Relaxed structures from a DFT study of a Si vacancy near the interface of Si3N4 on Si(001)

They can include metastable forms and reference structures, such as a clean host or a free molecule. Learned potentials proposed many of the starting structures, and made any amorphous part.

A periodic cell (H18N72Si162, charge -3, net moment 1 μB), relaxed in r2SCAN:
252
Lattice="11.5491 0 0 0 11.5491 0 0.5542 0.4135 28.1478" pbc="T T T"
N 6.872 3.594 0.029
N 11.408 5.076 0.104
Si 6.559 9.008 0.1
N 6.499 10.699 0.091
H 0.164 6.014 0.339
N 4.048 3.933 0.478
N 4.14 0.227 0.584
Si 9.655 0.324 0.718
Si 9.929 4.661 1.031
Si 2.484 3.471 1.172
Si 5.657 3.822 1.234
Si 9.638 9.105 1.17
Si 2.816 7.729 1.337
Si 2.537 11.497 1.254
Si 5.624 11.416 1.44
Si 5.203 7.846 1.557
Si 9.931 2.261 2.224
Si 2.12 5.665 2.362
Si 9.771 6.567 2.409
Si 5.909 5.822 2.52
Si 5.993 1.919 2.578
Si 2.137 9.612 2.602
Si 2.248 1.789 2.705
Si 5.789 9.658 2.961
Si 11.491 9.724 3.548
Si 8.056 9.66 3.627
Si 8.036 2.082 3.735
Si 0.162 6.017 3.717
Si 0.173 2.061 3.79
Si 7.907 6.011 3.788
Si 3.977 5.756 3.886
Si 4.137 1.902 4.047
Si 3.863 9.702 4.169
Si 0.176 4.045 5.092
Si 7.935 4.02 5.105
Si 0.198 7.925 5.106
Si 0.15 11.591 5.071
Si 7.95 11.607 5.054
Si 7.834 7.898 5.187
Si 4.049 3.899 5.291
Si 3.955 7.686 5.313
Si 4.016 11.618 5.465
Si 9.816 0.099 6.513
Si 2.058 3.982 6.548
Si 6.028 3.98 6.548
Si 9.831 4.009 6.508
Si 9.809 7.822 6.494
Si 1.991 0.133 6.615
Si 6.071 0.098 6.582
Si 2.02 7.799 6.601
Si 5.947 7.789 6.58
Si 2.041 2.079 7.938
Si 6 2.057 7.916
Si 9.816 2.068 7.858
Si 2.062 5.886 7.945
Si 5.969 5.885 7.943
Si 9.815 5.921 7.901
Si 2.072 9.728 7.949
Si 5.975 9.713 7.94
Si 9.807 9.72 7.908
Si 4.023 2.09 9.246
Si 7.921 2.096 9.274
Si 11.689 2.099 9.308
Si 4.014 5.905 9.276
Si 7.895 5.91 9.29
Si 11.71 5.899 9.315
Si 4.024 9.739 9.282
Si 7.889 9.702 9.308
Si 11.713 9.714 9.321
Si 4.021 11.694 10.583
Si 7.895 11.692 10.583
Si 11.718 11.687 10.611
Si 4.008 4.008 10.653
Si 7.887 4.017 10.682
Si 11.717 4.016 10.709
Si 4.016 7.809 10.68
Si 7.871 7.787 10.719
Si 11.727 7.791 10.723
Si 2.106 0.177 11.949
Si 5.957 0.192 11.91
Si 5.925 4.049 12.019
Si 9.799 11.647 11.955
Si 2.114 4.044 12.069
Si 9.801 4.04 12.065
Si 2.116 7.808 12.101
Si 5.919 7.799 12.084
Si 9.797 7.76 12.087
Si 9.807 2.037 13.26
Si 2.146 2.079 13.347
Si 5.884 2.1 13.304
Si 9.799 9.734 13.345
Si 2.081 9.829 13.326
Si 5.98 9.839 13.268
Si 5.879 5.882 13.542
Si 2.136 5.909 13.577
Si 9.805 5.895 13.568
Si 7.855 2.007 14.53
Si 11.727 2.013 14.596
Si 4.054 10.005 14.576
Si 7.865 9.724 14.674
Si 11.714 9.766 14.714
Si 4.027 2.179 14.791
Si 7.811 5.833 14.908
Si 11.759 5.914 14.978
Si 4.02 5.913 15.108
Si 7.85 11.706 15.926
Si 4.122 8.202 15.979
Si 11.644 11.715 16.023
Si 4.009 0.273 16.13
Si 7.866 3.738 16.077
Si 11.722 3.787 16.1
Si 7.769 7.854 16.148
Si 11.846 7.966 16.248
Si 4 3.798 16.569
H 9.605 9.783 17.159
Si 9.682 0.68 17.284
Si 9.8 3.149 17.282
Si 9.741 8.291 17.311
Si 2.359 8.688 17.4
Si 6.028 11.699 17.39
Si 1.992 11.788 17.404
Si 5.908 8.525 17.471
Si 6.172 3.22 17.638
Si 1.815 3.316 17.733
N 6.066 10.131 18.193
N 2.113 10.252 18.281
N 6.29 1.549 18.463
N 1.626 1.645 18.492
N 2.775 7.459 18.578
H 6.371 6.66 18.809
N 5.666 7.392 18.775
N 9.811 4.001 18.878
N 6.655 4.342 18.948
H 11.591 7.2 18.927
H 6.805 10.094 18.905
N 1.346 4.533 18.954
Si 4.182 6.857 19.435
Si 9.93 11.161 19.4
N 4.024 5.123 19.451
N 11.135 9.896 19.454
Si 1.361 7.355 19.567
Si 9.826 8.717 19.618
Si 8.232 4.078 19.677
Si 11.337 4.256 19.764
Si 1.247 10.158 19.808
Si 0.783 1.376 20.056
N 8.751 10.083 20.125
N 10.669 0.874 20.236
Si 6.422 1.697 20.217
Si 5.376 4.316 20.189
Si 2.478 4.911 20.277
H 10.048 1.658 20.408
N 7.828 2.634 20.625
N 1.633 8.749 20.585
N 5.108 2.719 20.695
N 0.504 2.932 20.668
N 1.748 6.346 20.84
N 1.591 11.548 20.82
H 4.015 10.284 20.863
N 9.307 7.772 20.997
H 6.155 8.702 21.014
N 8.401 5.064 21.093
N 4.154 7.19 21.214
N 10.958 5.081 21.274
N 5.993 0.577 21.505
H 6.531 5.799 21.615
Si 2.574 7.739 21.57
Si 8.366 9.23 21.612
N 5.787 5.115 21.669
Si 9.603 6.167 21.699
N 6.635 9.235 21.738
N 3.1 4.389 21.825
N 3.997 10.41 21.877
Si 8.305 3.605 22.005
Si 11.255 3.504 22.055
Si 4.886 1.814 22.155
Si 4.296 5.718 22.233
Si 2.661 11.484 22.236
Si 5.708 10.586 22.297
N 3.171 1.592 22.364
N 9.791 2.795 22.39
H 11.604 8.81 22.567
H 11.012 11.623 22.785
Si 2.512 3.125 22.852
N 11.312 7.995 23.096
N 0.827 3.072 23.231
N 2.408 8.095 23.157
N 8.976 9.559 23.237
N 9.297 6.437 23.432
N 8 3.831 23.715
N 8.223 0.968 23.849
N 5.443 2.058 23.806
N 2.107 10.853 23.805
N 10.895 11.56 23.796
Si 9.112 2.434 23.917
N 4.236 5.962 23.935
Si 9.819 8.11 23.876
Si 1.105 7.454 23.993
N 6.054 10.839 23.999
N 1.366 5.809 24.123
H 4.446 7.944 24.236
Si 9.233 11.105 24.184
Si 6.585 0.901 24.435
N 3.096 3.55 24.383
Si 2.672 9.268 24.36
Si 8.4 5.347 24.501
H 0.615 5.291 24.578
N 4.314 8.839 24.697
Si 2.841 5.221 24.769
Si 0.809 11.573 24.761
Si 11.989 2.774 24.859
N 7.055 6.327 24.901
Si 5.512 5.662 25.047
N 10.284 2.538 25.082
Si 4.479 2.813 25.081
Si 5.574 9.784 25.301
N 1.404 8.461 25.381
N 1.315 1.516 25.523
N 10.089 8.435 25.595
N 5.252 4.155 25.8
N 8.796 10.867 25.843
N 11.947 4.107 25.928
N 9.123 4.904 26.023
N 11.903 10.75 26.118
N 6.558 1.042 26.165
N 3.936 1.755 26.322
Si 10.304 3.736 26.284
N 6.981 8.873 26.277
Si 11.653 9.09 26.333
Si 8.818 9.274 26.411
N 2.829 5.355 26.503
Si 6.789 7.119 26.467
N 4.723 10.608 26.496
N 5.22 6.528 26.597
Si 7.975 0.427 27.012
Si 5.038 0.645 27.02
Si 2.319 1.744 26.952
H 4.067 10.043 27.021
Si 4.458 5.072 27.097
Si 1.421 4.603 27.188
H 10.258 3.283 27.667
Si 8.614 5.141 27.706
N 7.861 6.661 27.678
N 9.023 1.376 27.84
Si 12.006 11.154 27.798
N 2.064 3.204 27.944
H 2.985 8.292 28.048
N 2.056 11.908 27.984
H 7.761 3.039 28.095
H 8.432 7.396 28.102
N 8.832 9.128 28.12
N 11.553 9.412 28.084

A periodic cell (H18N72Si162, charge +3, net moment 1 μB), relaxed in r2SCAN:
252
Lattice="11.5491 0 0 0 11.5491 0 0.5542 0.4135 28.1478" pbc="T T T"
N 6.857 3.57 0.008
N 10.978 8.923 -0.002
Si 6.515 8.986 0.026
N 11.403 5.077 0.072
N 6.557 10.68 0.11
H 0.186 6 0.327
N 4.033 3.93 0.464
N 4.144 0.231 0.576
Si 9.772 0.72 0.575
Si 9.92 4.642 0.937
Si 2.482 3.451 1.138
Si 9.621 8.503 1.051
Si 5.639 3.808 1.199
Si 2.547 11.54 1.25
Si 2.84 7.665 1.291
Si 5.638 11.428 1.408
Si 5.215 7.825 1.526
Si 9.949 2.437 2.238
Si 2.146 5.636 2.349
Si 9.777 6.411 2.431
Si 5.902 5.804 2.493
Si 2.259 9.59 2.521
Si 5.998 1.925 2.558
Si 2.286 1.809 2.715
Si 5.788 9.657 2.9
Si 8.036 2.136 3.713
Si 0.218 6.03 3.705
Si 8.032 9.736 3.68
Si 0.217 2.145 3.764
Si 7.877 6.007 3.78
Si 3.992 5.744 3.882
Si 0.509 9.795 4.035
Si 4.17 1.92 4.052
Si 3.917 9.7 4.239
Si 8.005 0.146 5.069
Si 7.952 4.041 5.121
Si 0.193 4.085 5.122
Si 0.177 0.242 5.201
Si 0.235 7.827 5.232
Si 7.915 7.898 5.169
Si 4.073 3.907 5.306
Si 3.995 7.66 5.318
Si 4.051 0.099 5.479
Si 9.843 4.033 6.523
Si 6.105 0.114 6.597
Si 9.82 0.136 6.587
Si 2.088 4.004 6.561
Si 6.049 4 6.557
Si 5.998 7.83 6.568
Si 9.822 7.837 6.563
Si 2.069 0.168 6.696
Si 2.113 7.804 6.677
Si 6.032 2.082 7.926
Si 9.829 2.114 7.905
Si 6.013 5.912 7.939
Si 9.831 5.923 7.942
Si 2.064 2.129 7.984
Si 2.091 5.879 7.992
Si 2.094 9.747 7.993
Si 6.01 9.732 7.951
Si 9.832 9.744 7.955
Si 4.058 2.108 9.259
Si 7.931 2.118 9.307
Si 11.704 2.12 9.34
Si 4.06 5.935 9.282
Si 7.913 5.927 9.318
Si 11.729 5.913 9.344
Si 7.907 9.717 9.339
Si 4.061 9.755 9.3
Si 0.186 9.724 9.36
Si 4.041 0.162 10.588
Si 7.908 0.159 10.603
Si 11.736 0.157 10.629
Si 4.038 4.031 10.656
Si 7.897 4.033 10.708
Si 11.733 4.033 10.735
Si 4.04 7.826 10.69
Si 7.89 7.801 10.74
Si 11.747 7.801 10.752
Si 5.966 0.205 11.924
Si 2.127 0.186 11.953
Si 5.936 4.064 12.039
Si 9.814 11.655 11.969
Si 2.14 4.059 12.071
Si 9.813 4.054 12.088
Si 2.144 7.812 12.116
Si 5.935 7.809 12.098
Si 9.813 7.768 12.112
Si 9.817 2.043 13.267
Si 2.161 2.09 13.338
Si 5.89 2.107 13.309
Si 2.088 9.838 13.324
Si 5.988 9.848 13.273
Si 9.809 9.747 13.355
Si 2.158 5.91 13.586
Si 5.892 5.895 13.553
Si 9.814 5.902 13.589
Si 7.856 2.013 14.532
Si 11.749 2.019 14.591
Si 4.058 10.002 14.578
Si 7.867 9.722 14.681
Si 11.726 9.763 14.717
Si 4.031 2.19 14.791
Si 7.818 5.835 14.916
Si 11.78 5.91 14.977
Si 4.035 5.909 15.111
Si 7.865 11.706 15.914
Si 4.124 8.2 15.977
Si 11.639 11.721 16.008
Si 4.019 0.272 16.113
Si 7.873 3.737 16.075
Si 11.724 3.787 16.094
Si 7.78 7.851 16.147
Si 11.844 7.964 16.243
Si 3.998 3.804 16.573
H 9.615 9.781 17.12
Si 9.689 0.678 17.289
Si 9.801 3.156 17.284
Si 9.745 8.294 17.315
Si 2.361 8.675 17.407
Si 6.032 11.698 17.398
Si 1.996 11.787 17.416
Si 5.909 8.518 17.475
Si 6.175 3.22 17.643
Si 1.809 3.312 17.741
N 6.079 10.128 18.171
N 2.094 10.245 18.261
N 6.285 1.548 18.45
N 1.619 1.638 18.481
N 2.768 7.443 18.567
H 6.381 6.671 18.83
N 5.658 7.384 18.763
N 9.807 3.999 18.871
N 6.65 4.338 18.939
N 1.338 4.529 18.944
H 11.585 7.192 18.913
H 6.759 10.089 18.941
N 4.016 5.11 19.444
Si 4.177 6.843 19.428
Si 9.92 11.157 19.413
N 11.124 9.894 19.45
Si 1.352 7.34 19.562
Si 9.815 8.717 19.622
Si 8.226 4.073 19.669
Si 11.331 4.255 19.762
Si 1.235 10.15 19.809
Si 0.774 1.371 20.061
N 8.739 10.082 20.129
N 10.659 0.88 20.226
Si 6.416 1.689 20.218
Si 5.369 4.306 20.185
Si 2.47 4.898 20.273
H 10.036 1.664 20.391
N 7.822 2.626 20.614
N 1.63 8.739 20.573
N 5.097 2.705 20.685
N 0.503 2.931 20.664
N 1.742 6.335 20.836
N 1.58 11.539 20.819
H 3.968 10.222 20.896
N 9.295 7.77 20.996
N 8.389 5.057 21.083
H 6.113 8.64 21.069
N 4.151 7.18 21.206
N 10.948 5.073 21.273
N 5.982 0.566 21.504
H 6.516 5.794 21.604
Si 2.571 7.728 21.559
Si 8.338 9.219 21.604
N 5.782 5.099 21.668
Si 9.591 6.157 21.68
N 6.613 9.221 21.742
N 3.09 4.374 21.822
N 3.973 10.395 21.904
Si 11.239 3.491 22.047
Si 8.288 3.599 21.992
Si 4.867 1.803 22.141
Si 4.286 5.703 22.217
Si 2.641 11.478 22.243
Si 5.688 10.575 22.284
N 3.156 1.579 22.367
N 9.773 2.786 22.391
H 11.588 8.79 22.519
Si 2.492 3.111 22.838
H 11.029 11.57 22.828
N 11.299 8.001 23.086
N 2.397 8.09 23.148
N 0.807 3.04 23.226
N 8.948 9.549 23.248
N 9.281 6.433 23.419
N 7.978 3.825 23.71
N 5.421 2.048 23.805
Si 9.802 8.096 23.844
N 2.086 10.848 23.837
N 10.881 11.529 23.837
N 8.21 0.956 23.866
Si 9.089 2.432 23.908
N 4.212 5.95 23.923
Si 1.089 7.44 23.962
N 6.037 10.833 23.999
N 1.349 5.798 24.096
H 4.427 7.936 24.245
Si 9.213 11.091 24.172
Si 2.658 9.257 24.344
Si 6.564 0.897 24.417
N 3.058 3.53 24.387
H 0.58 5.268 24.487
Si 8.373 5.35 24.463
Si 2.817 5.209 24.743
N 4.29 8.823 24.721
Si 11.97 2.747 24.845
Si 0.785 11.537 24.797
N 7.03 6.325 24.889
Si 5.488 5.647 25.019
N 10.255 2.532 25.091
Si 4.451 2.804 25.063
Si 5.542 9.789 25.28
N 1.383 8.44 25.374
N 1.256 1.486 25.567
N 10.079 8.405 25.596
N 5.235 4.141 25.792
N 11.945 4.096 25.904
N 8.807 10.857 25.865
N 9.106 4.932 26.002
N 6.544 1.023 26.167
Si 10.301 3.78 26.223
N 11.874 10.714 26.189
N 3.901 1.739 26.321
N 6.982 8.865 26.301
Si 11.633 9.038 26.299
Si 6.757 7.096 26.443
Si 8.808 9.249 26.376
N 2.815 5.344 26.49
N 4.747 10.582 26.539
N 5.19 6.524 26.583
Si 2.286 1.734 26.946
Si 7.957 0.399 26.978
Si 5.016 0.644 26.994
H 4.023 10.039 26.99
Si 4.441 5.064 27.067
Si 1.417 4.596 27.151
H 10.263 3.372 27.634
Si 8.571 5.126 27.659
N 7.787 6.624 27.693
N 8.982 1.382 27.849
N 2.032 3.194 27.95
Si 11.99 11.079 27.85
H 7.716 3.013 28.044
H 2.971 8.298 28.025
N 1.995 11.91 28.04
H 8.363 7.344 28.109
N 8.818 9.062 28.117

A periodic cell (H18N72Si162, charge +4), relaxed in r2SCAN:
252
Lattice="11.5491 0 0 0 11.5491 0 0.5542 0.4135 28.1478" pbc="T T T"
N 6.857 3.567 0.011
Si 6.516 8.983 0.023
N 11.407 5.074 0.078
N 6.56 10.678 0.114
H 0.179 6.005 0.316
N 4.033 3.928 0.465
N 4.146 0.228 0.578
Si 9.775 0.72 0.572
Si 9.921 4.638 0.935
Si 9.628 8.486 1.036
Si 2.482 3.448 1.136
Si 5.638 3.806 1.198
Si 2.549 11.542 1.249
Si 2.839 7.662 1.29
Si 5.64 11.426 1.408
Si 5.214 7.825 1.527
Si 9.95 2.436 2.237
Si 2.145 5.634 2.351
Si 9.777 6.407 2.434
Si 5.901 5.803 2.494
Si 2.254 9.587 2.518
Si 5.999 1.924 2.562
Si 2.287 1.81 2.718
Si 5.783 9.654 2.905
Si 8.037 2.134 3.714
Si 0.219 6.028 3.706
Si 8.023 9.738 3.691
Si 0.217 2.144 3.764
Si 7.875 6.009 3.782
Si 3.991 5.743 3.883
Si 0.521 9.794 4.048
Si 4.17 1.92 4.054
Si 3.907 9.703 4.241
Si 8 0.147 5.074
Si 7.951 4.041 5.121
Si 0.191 4.084 5.125
Si 0.177 0.246 5.205
Si 0.23 7.822 5.237
Si 7.908 7.897 5.176
Si 4.072 3.907 5.311
Si 3.994 7.657 5.321
Si 4.048 0.099 5.485
Si 9.841 4.034 6.525
Si 6.102 0.116 6.599
Si 9.816 0.138 6.587
Si 2.086 4.006 6.563
Si 6.05 4.001 6.559
Si 5.994 7.83 6.572
Si 9.817 7.838 6.566
Si 2.065 0.175 6.699
Si 2.107 7.808 6.678
Si 6.028 2.081 7.929
Si 9.827 2.114 7.907
Si 6.008 5.91 7.943
Si 9.828 5.924 7.944
Si 2.064 2.132 7.989
Si 2.09 5.88 7.995
Si 6.008 9.734 7.953
Si 9.831 9.747 7.956
Si 2.094 9.752 7.994
Si 4.057 2.114 9.261
Si 7.928 2.12 9.307
Si 11.7 2.126 9.34
Si 4.058 5.936 9.283
Si 7.911 5.928 9.32
Si 11.725 5.917 9.345
Si 7.906 9.717 9.338
Si 4.059 9.756 9.299
Si 11.731 9.727 9.36
Si 4.04 0.163 10.585
Si 7.905 0.159 10.602
Si 11.738 0.161 10.626
Si 4.035 4.032 10.656
Si 7.893 4.031 10.708
Si 11.731 4.035 10.734
Si 4.039 7.828 10.687
Si 7.889 7.803 10.739
Si 11.748 7.807 10.75
Si 5.961 0.206 11.922
Si 2.127 0.188 11.95
Si 5.933 4.068 12.038
Si 9.812 11.659 11.967
Si 2.138 4.063 12.069
Si 9.81 4.058 12.088
Si 2.145 7.812 12.115
Si 5.932 7.808 12.094
Si 9.813 7.77 12.111
Si 9.814 2.046 13.265
Si 2.16 2.094 13.33
Si 5.886 2.109 13.303
Si 2.086 9.839 13.318
Si 5.989 9.845 13.265
Si 9.811 9.752 13.349
Si 5.891 5.897 13.55
Si 2.157 5.912 13.582
Si 9.813 5.906 13.587
Si 7.848 2.017 14.534
Si 11.752 2.023 14.589
Si 4.058 10 14.578
Si 7.864 9.722 14.678
Si 11.729 9.762 14.717
Si 4.027 2.198 14.79
Si 7.816 5.838 14.914
Si 11.782 5.911 14.975
Si 4.034 5.908 15.108
Si 7.872 11.705 15.906
Si 4.126 8.193 15.97
Si 11.632 11.724 15.999
Si 4.021 0.276 16.099
Si 7.875 3.743 16.074
Si 11.723 3.792 16.091
Si 7.787 7.854 16.14
Si 11.842 7.964 16.238
Si 3.999 3.81 16.572
H 9.611 9.784 17.115
Si 9.69 0.681 17.293
Si 9.802 3.161 17.285
Si 9.747 8.299 17.32
Si 2.366 8.673 17.406
Si 6.031 11.701 17.403
Si 1.998 11.789 17.417
Si 5.91 8.516 17.473
Si 6.177 3.223 17.646
Si 1.809 3.315 17.742
N 6.078 10.129 18.162
N 2.088 10.245 18.251
N 6.287 1.548 18.447
N 1.616 1.638 18.473
N 2.771 7.443 18.561
H 6.388 6.678 18.837
N 5.659 7.384 18.757
N 9.808 4.001 18.869
N 6.651 4.338 18.939
N 1.338 4.53 18.941
H 11.59 7.193 18.905
H 6.715 10.087 18.968
N 4.018 5.108 19.44
Si 4.179 6.841 19.427
N 11.125 9.895 19.447
Si 9.919 11.156 19.419
Si 1.355 7.339 19.56
Si 9.814 8.718 19.627
Si 8.228 4.074 19.671
Si 11.332 4.256 19.763
Si 1.234 10.15 19.81
Si 0.775 1.372 20.064
N 8.74 10.084 20.133
N 10.661 0.885 20.219
Si 6.42 1.689 20.223
Si 5.369 4.304 20.187
Si 2.472 4.897 20.273
H 10.037 1.666 20.395
N 7.826 2.625 20.611
N 1.636 8.739 20.567
N 5.099 2.703 20.682
N 0.507 2.932 20.663
N 1.745 6.335 20.833
N 1.583 11.54 20.815
H 3.97 10.223 20.896
N 9.294 7.768 20.995
N 8.392 5.056 21.084
H 6.102 8.617 21.098
N 4.154 7.18 21.203
N 10.95 5.073 21.273
N 5.984 0.563 21.504
H 6.521 5.79 21.605
Si 2.575 7.729 21.557
Si 8.336 9.217 21.608
N 5.783 5.099 21.667
Si 9.593 6.157 21.682
N 6.612 9.22 21.742
N 3.093 4.374 21.82
N 3.974 10.395 21.903
Si 11.242 3.49 22.049
Si 8.292 3.597 21.994
Si 4.869 1.801 22.142
Si 4.289 5.702 22.218
Si 2.643 11.478 22.246
Si 5.688 10.573 22.287
N 3.158 1.579 22.365
N 9.776 2.783 22.389
H 11.589 8.799 22.531
Si 2.495 3.11 22.839
H 11.03 11.568 22.829
N 11.299 7.999 23.082
N 2.398 8.09 23.145
N 0.81 3.039 23.225
N 8.95 9.547 23.249
N 9.283 6.431 23.419
N 7.981 3.824 23.71
N 5.423 2.047 23.805
Si 9.804 8.094 23.844
N 2.087 10.847 23.836
N 10.882 11.527 23.838
N 8.211 0.955 23.866
Si 9.091 2.43 23.909
N 4.213 5.95 23.923
Si 1.09 7.438 23.959
N 6.037 10.832 24
N 1.351 5.797 24.092
H 4.428 7.933 24.248
Si 9.214 11.09 24.173
Si 2.66 9.255 24.343
Si 6.566 0.896 24.418
N 3.061 3.53 24.387
H 0.582 5.267 24.483
Si 8.374 5.349 24.464
Si 2.818 5.208 24.743
N 4.29 8.823 24.721
Si 11.972 2.747 24.845
Si 0.786 11.537 24.797
N 7.032 6.325 24.89
Si 5.49 5.646 25.02
N 10.257 2.531 25.092
Si 4.453 2.804 25.064
Si 5.542 9.788 25.281
N 1.385 8.438 25.37
N 1.257 1.485 25.567
N 10.08 8.403 25.596
N 5.237 4.14 25.793
N 11.947 4.097 25.903
N 8.809 10.856 25.866
N 9.107 4.931 26.004
N 6.546 1.021 26.169
Si 10.303 3.78 26.224
N 11.876 10.712 26.189
N 3.902 1.738 26.322
N 6.984 8.863 26.304
Si 11.635 9.036 26.295
Si 6.758 7.094 26.444
Si 8.81 9.248 26.374
N 2.816 5.344 26.49
N 4.75 10.578 26.544
N 5.191 6.523 26.584
Si 2.287 1.733 26.945
Si 7.959 0.398 26.979
Si 5.016 0.642 26.993
H 4.019 10.038 26.987
Si 4.442 5.063 27.067
Si 1.418 4.595 27.15
H 10.269 3.374 27.636
Si 8.57 5.124 27.66
N 7.784 6.621 27.698
Si 11.993 11.076 27.849
N 8.981 1.382 27.852
H 7.715 3.01 28.043
N 2.033 3.193 27.951
H 2.967 8.293 28.025
N 1.997 11.91 28.042
H 8.365 7.34 28.11
N 8.822 9.059 28.117
N 11.539 9.33 28.144
